Relaxed structures from a DFT study of Y substituting for Al at the (01-12) twin boundary in corundum Al2O3

They can include metastable forms and reference structures, such as a clean host or a free molecule. Learned potentials proposed many of the starting structures, and made any amorphous part.

A slab (160 Al and 240 O atoms), relaxed in r2SCAN:
400
Lattice="9.519 5.1299 0 0 10.2597 0 0 0 46.36" pbc="T T F"
O 1.949 1.156 6.503
O 2.789 3.721 6.503
O 1.949 6.286 6.503
O 6.709 6.286 6.503
O 2.789 8.851 6.503
O 7.549 8.851 6.503
O 6.709 11.415 6.503
O 7.549 13.98 6.503
Al 3.424 2.053 6.907
Al 1.315 4.617 6.907
Al 6.074 4.617 6.907
Al 3.424 7.182 6.907
Al 8.184 7.182 6.907
Al 1.315 9.747 6.907
Al 6.074 9.747 6.907
Al 8.184 12.312 6.907
O 0.247 3.139 7.416
O 5.007 3.138 7.416
O 4.492 5.703 7.416
O 9.251 5.703 7.416
O 0.247 8.268 7.416
O 5.007 8.268 7.416
O 4.492 10.833 7.416
O 9.251 10.833 7.416
Al 1.163 1.696 8.184
Al 3.576 4.261 8.184
Al 1.163 6.826 8.184
Al 5.922 6.826 8.184
Al 3.576 9.391 8.184
Al 8.336 9.391 8.184
Al 5.922 11.956 8.184
Al 8.336 14.521 8.184
O 2.825 2.433 8.637
O 1.914 4.998 8.637
O 6.674 4.998 8.637
O 2.825 7.563 8.637
O 7.584 7.563 8.637
O 1.914 10.128 8.637
O 6.674 10.128 8.637
O 7.584 12.693 8.637
O 0.446 1.612 9.908
O 4.294 4.177 9.908
O 0.446 6.742 9.908
O 5.205 6.742 9.908
O 4.294 9.307 9.908
O 9.053 9.307 9.908
O 5.205 11.872 9.908
O 9.053 14.437 9.908
Al 3.563 2.382 10.303
Al 1.177 4.947 10.303
Al 5.936 4.947 10.303
Al 3.563 7.512 10.303
Al 8.322 7.512 10.303
Al 1.177 10.077 10.303
Al 5.936 10.077 10.303
Al 8.322 12.642 10.303
O 2.104 3.504 11.017
O 2.635 6.069 11.017
O 7.395 6.069 11.017
O 2.104 8.634 11.017
O 6.864 8.634 11.017
O 2.635 11.199 11.017
O 7.395 11.199 11.017
O 6.864 13.764 11.017
Al 1.186 2.057 11.708
Al 3.554 4.622 11.708
Al 8.314 4.622 11.708
Al 1.186 7.187 11.708
Al 5.945 7.187 11.708
Al 3.554 9.752 11.708
Al 8.314 9.752 11.708
Al 5.945 12.317 11.708
O 0.445 0.264 12.062
O 4.295 2.829 12.062
O 0.445 5.394 12.062
O 5.205 5.394 12.062
O 4.295 7.959 12.062
O 9.054 7.959 12.062
O 5.205 10.524 12.062
O 9.054 13.089 12.062
O 1.909 1.969 13.417
O 2.831 4.534 13.417
O 7.591 4.534 13.417
O 1.909 7.099 13.417
O 6.669 7.099 13.417
O 2.831 9.664 13.417
O 7.591 9.664 13.417
O 6.669 12.229 13.417
Al 3.561 2.741 13.771
Al 1.18 5.306 13.771
Al 5.939 5.306 13.771
Al 3.561 7.871 13.771
Al 8.32 7.871 13.771
Al 1.18 10.436 13.771
Al 5.939 10.435 13.771
Al 8.32 13 13.771
O 0.259 3.859 14.479
O 5.019 3.859 14.479
O 4.482 6.424 14.479
O 9.242 6.424 14.479
O 0.259 8.989 14.479
O 5.019 8.989 14.479
O 4.482 11.553 14.479
O 9.242 11.553 14.479
Al 1.181 2.412 15.19
Al 3.56 4.977 15.191
Al 8.319 4.977 15.191
Al 1.181 7.542 15.19
Al 5.941 7.542 15.19
Al 3.56 10.107 15.191
Al 8.319 10.107 15.191
Al 5.941 12.672 15.19
O 2.832 3.181 15.549
O 1.909 5.746 15.548
O 6.669 5.746 15.548
O 2.832 8.311 15.549
O 7.592 8.311 15.549
O 1.909 10.876 15.548
O 6.669 10.876 15.548
O 7.592 13.441 15.549
O 0.454 2.328 16.894
O 4.289 4.892 16.894
O 9.049 4.892 16.894
O 0.454 7.457 16.894
O 5.213 7.457 16.894
O 4.289 10.022 16.894
O 9.049 10.022 16.894
O 5.213 12.587 16.894
Al 3.562 3.096 17.252
Al 1.181 5.661 17.252
Al 5.94 5.661 17.252
Al 3.562 8.226 17.252
Al 8.322 8.226 17.252
Al 1.181 10.791 17.252
Al 5.94 10.791 17.252
Al 8.322 13.356 17.252
O 2.64 1.65 17.966
O 2.103 4.215 17.967
O 6.862 4.215 17.967
O 2.64 6.78 17.966
O 7.4 6.78 17.966
O 2.103 9.345 17.967
O 6.862 9.345 17.967
O 7.4 11.91 17.966
Al 1.181 2.767 18.674
Al 3.562 5.332 18.674
Al 8.322 5.332 18.674
Al 1.181 7.897 18.674
Al 5.941 7.897 18.674
Al 3.562 10.462 18.674
Al 8.322 10.462 18.674
Al 5.941 13.027 18.674
O 0.453 0.976 19.023
O 4.291 3.541 19.023
O 0.453 6.105 19.023
O 5.212 6.105 19.023
O 4.291 8.67 19.023
O 9.051 8.67 19.023
O 5.212 11.235 19.023
O 9.051 13.8 19.023
O 1.913 2.673 20.388
O 2.832 5.238 20.388
O 7.592 5.238 20.388
O 1.913 7.803 20.388
O 6.672 7.803 20.388
O 2.832 10.368 20.388
O 7.592 10.368 20.388
O 6.672 12.933 20.388
Al 1.187 0.891 20.726
Al 3.558 3.456 20.726
Al 1.187 6.021 20.726
Al 5.947 6.021 20.726
Al 3.558 8.586 20.726
Al 8.318 8.586 20.726
Al 5.947 11.151 20.726
Al 8.318 13.716 20.726
O 0.242 4.597 21.424
O 5.001 4.597 21.424
O 4.504 7.162 21.424
O 9.264 7.162 21.424
O 0.242 9.727 21.424
O 5.001 9.727 21.424
O 4.504 12.292 21.424
O 9.264 12.292 21.424
Al 1.164 3.138 22.178
Al 3.582 5.703 22.178
Al 8.342 5.703 22.178
Al 1.164 8.268 22.178
Al 5.923 8.268 22.178
Al 3.582 10.833 22.178
Al 8.342 10.833 22.178
Al 5.923 13.398 22.178
O 1.873 1.217 22.525
O 2.873 3.781 22.525
O 1.873 6.346 22.525
O 6.633 6.346 22.525
O 2.873 8.911 22.525
O 7.633 8.911 22.525
O 6.633 11.476 22.525
O 7.633 14.041 22.525
O 0.494 3.781 23.831
O 5.254 3.781 23.831
O 4.254 6.346 23.831
O 9.013 6.346 23.831
O 0.494 8.911 23.831
O 5.254 8.911 23.831
O 4.254 11.476 23.831
O 9.013 11.476 23.831
Al 3.545 3.137 24.178
Al 1.204 5.702 24.178
Al 5.963 5.702 24.178
Al 3.545 8.267 24.178
Al 8.304 8.267 24.178
Al 1.204 10.832 24.178
Al 5.963 10.832 24.178
Al 8.304 13.397 24.178
O 2.126 2.031 24.932
O 2.623 4.596 24.932
O 7.382 4.596 24.932
O 2.126 7.16 24.932
O 6.885 7.16 24.932
O 2.623 9.725 24.932
O 7.382 9.725 24.932
O 6.885 12.29 24.932
Al 1.18 3.454 25.63
Al 5.94 3.454 25.63
Al 3.569 6.019 25.63
Al 8.328 6.019 25.63
Al 1.18 8.584 25.63
Al 5.94 8.584 25.63
Al 3.569 11.149 25.63
Al 8.328 11.149 25.63
O 4.295 2.671 25.968
O 0.455 5.236 25.968
O 5.214 5.236 25.968
O 4.295 7.801 25.968
O 9.054 7.801 25.968
O 0.455 10.366 25.968
O 5.214 10.366 25.968
O 9.054 12.931 25.968
O 1.915 3.538 27.333
O 2.836 6.103 27.333
O 7.595 6.103 27.333
O 1.915 8.668 27.333
O 6.674 8.668 27.333
O 2.836 11.233 27.333
O 7.595 11.233 27.333
O 6.674 13.797 27.333
Al 3.565 2.764 27.682
Al 1.186 5.329 27.682
Al 5.946 5.329 27.682
Al 3.565 7.894 27.682
Al 8.324 7.894 27.682
Al 1.186 10.459 27.682
Al 5.946 10.459 27.682
Al 8.324 13.024 27.682
O 0.265 1.647 28.39
O 4.487 4.212 28.39
O 0.265 6.777 28.39
O 5.024 6.777 28.39
O 4.487 9.341 28.39
O 9.246 9.342 28.39
O 5.024 11.907 28.39
O 9.246 14.471 28.39
Al 1.187 3.093 29.104
Al 3.565 5.658 29.104
Al 8.324 5.658 29.104
Al 1.187 8.223 29.104
Al 5.947 8.223 29.104
Al 3.565 10.788 29.104
Al 8.324 10.788 29.104
Al 5.947 13.353 29.104
O 2.838 2.324 29.462
O 1.914 4.889 29.462
O 6.673 4.889 29.462
O 2.838 7.454 29.462
O 7.598 7.454 29.462
O 1.914 10.019 29.462
O 6.673 10.019 29.462
O 7.598 12.584 29.462
O 0.458 3.177 30.808
O 5.218 3.177 30.808
O 4.295 5.742 30.808
O 9.054 5.742 30.808
O 0.458 8.307 30.808
O 5.218 8.307 30.808
O 4.295 10.872 30.808
O 9.054 10.872 30.808
Al 3.567 2.408 31.166
Al 1.186 4.973 31.166
Al 5.946 4.973 31.166
Al 3.567 7.538 31.166
Al 8.327 7.537 31.166
Al 1.186 10.102 31.166
Al 5.946 10.102 31.166
Al 8.327 12.667 31.166
O 2.108 1.289 31.878
O 2.645 3.854 31.878
O 2.108 6.419 31.878
O 6.868 6.418 31.878
O 2.645 8.983 31.878
O 7.405 8.983 31.878
O 6.868 11.548 31.878
O 7.405 14.113 31.878
Al 1.188 2.736 32.586
Al 3.566 5.301 32.586
Al 8.326 5.3 32.586
Al 1.188 7.865 32.586
Al 5.947 7.865 32.586
Al 3.566 10.43 32.586
Al 8.326 10.43 32.586
Al 5.947 12.995 32.586
O 0.458 4.529 32.94
O 5.218 4.528 32.94
O 4.296 7.093 32.94
O 9.055 7.093 32.94
O 0.458 9.658 32.94
O 5.218 9.658 32.94
O 4.296 12.223 32.94
O 9.055 12.223 32.94
O 1.923 2.823 34.295
O 2.832 5.388 34.295
O 7.592 5.388 34.295
O 1.923 7.953 34.295
O 6.682 7.953 34.295
O 2.832 10.518 34.295
O 7.592 10.518 34.295
O 6.682 13.083 34.295
Al 3.573 2.051 34.649
Al 1.182 4.616 34.649
Al 5.942 4.616 34.649
Al 3.573 7.181 34.649
Al 8.332 7.181 34.648
Al 1.182 9.745 34.649
Al 5.941 9.746 34.649
Al 8.333 12.311 34.649
O 0.264 0.933 35.34
O 4.492 3.498 35.34
O 0.264 6.063 35.34
O 5.023 6.063 35.34
O 4.492 8.628 35.34
O 9.251 8.627 35.34
O 5.023 11.193 35.34
O 9.251 13.757 35.34
Al 1.191 2.376 36.054
Al 3.564 4.941 36.054
Al 8.324 4.941 36.054
Al 1.191 7.506 36.054
Al 5.951 7.506 36.054
Al 3.564 10.071 36.054
Al 8.324 10.071 36.054
Al 5.951 12.636 36.054
O 2.833 1.605 36.449
O 1.922 4.17 36.449
O 6.682 4.17 36.449
O 2.833 6.735 36.449
O 7.593 6.735 36.449
O 1.922 9.3 36.449
O 6.682 9.3 36.449
O 7.593 11.865 36.449
O 0.454 2.426 37.721
O 4.303 4.991 37.72
O 9.062 4.991 37.72
O 0.453 7.556 37.72
O 5.213 7.556 37.72
O 4.303 10.121 37.72
O 9.062 10.121 37.72
O 5.213 12.686 37.72
Al 1.205 4.254 38.173
Al 5.965 4.254 38.173
Al 3.551 6.819 38.173
Al 8.311 6.819 38.173
Al 1.205 9.384 38.173
Al 5.965 9.384 38.173
Al 3.551 11.949 38.173
Al 8.31 11.949 38.173
O 2.636 3.131 38.942
O 2.121 5.696 38.941
O 6.88 5.696 38.942
O 2.636 8.261 38.941
O 7.395 8.261 38.942
O 2.121 10.826 38.941
O 6.88 10.826 38.942
O 7.395 13.391 38.942
Al 1.053 2.045 39.45
Al 3.703 4.61 39.45
Al 8.463 4.61 39.45
Al 1.053 7.175 39.45
Al 5.812 7.175 39.45
Al 3.703 9.74 39.45
Al 8.463 9.74 39.45
Al 5.812 12.305 39.45
O 0.419 3.713 39.854
O 5.178 3.713 39.854
O 4.338 6.278 39.854
O 9.098 6.279 39.854
O 0.419 8.843 39.854
O 5.178 8.843 39.854
O 4.338 11.408 39.854
O 9.097 11.408 39.854
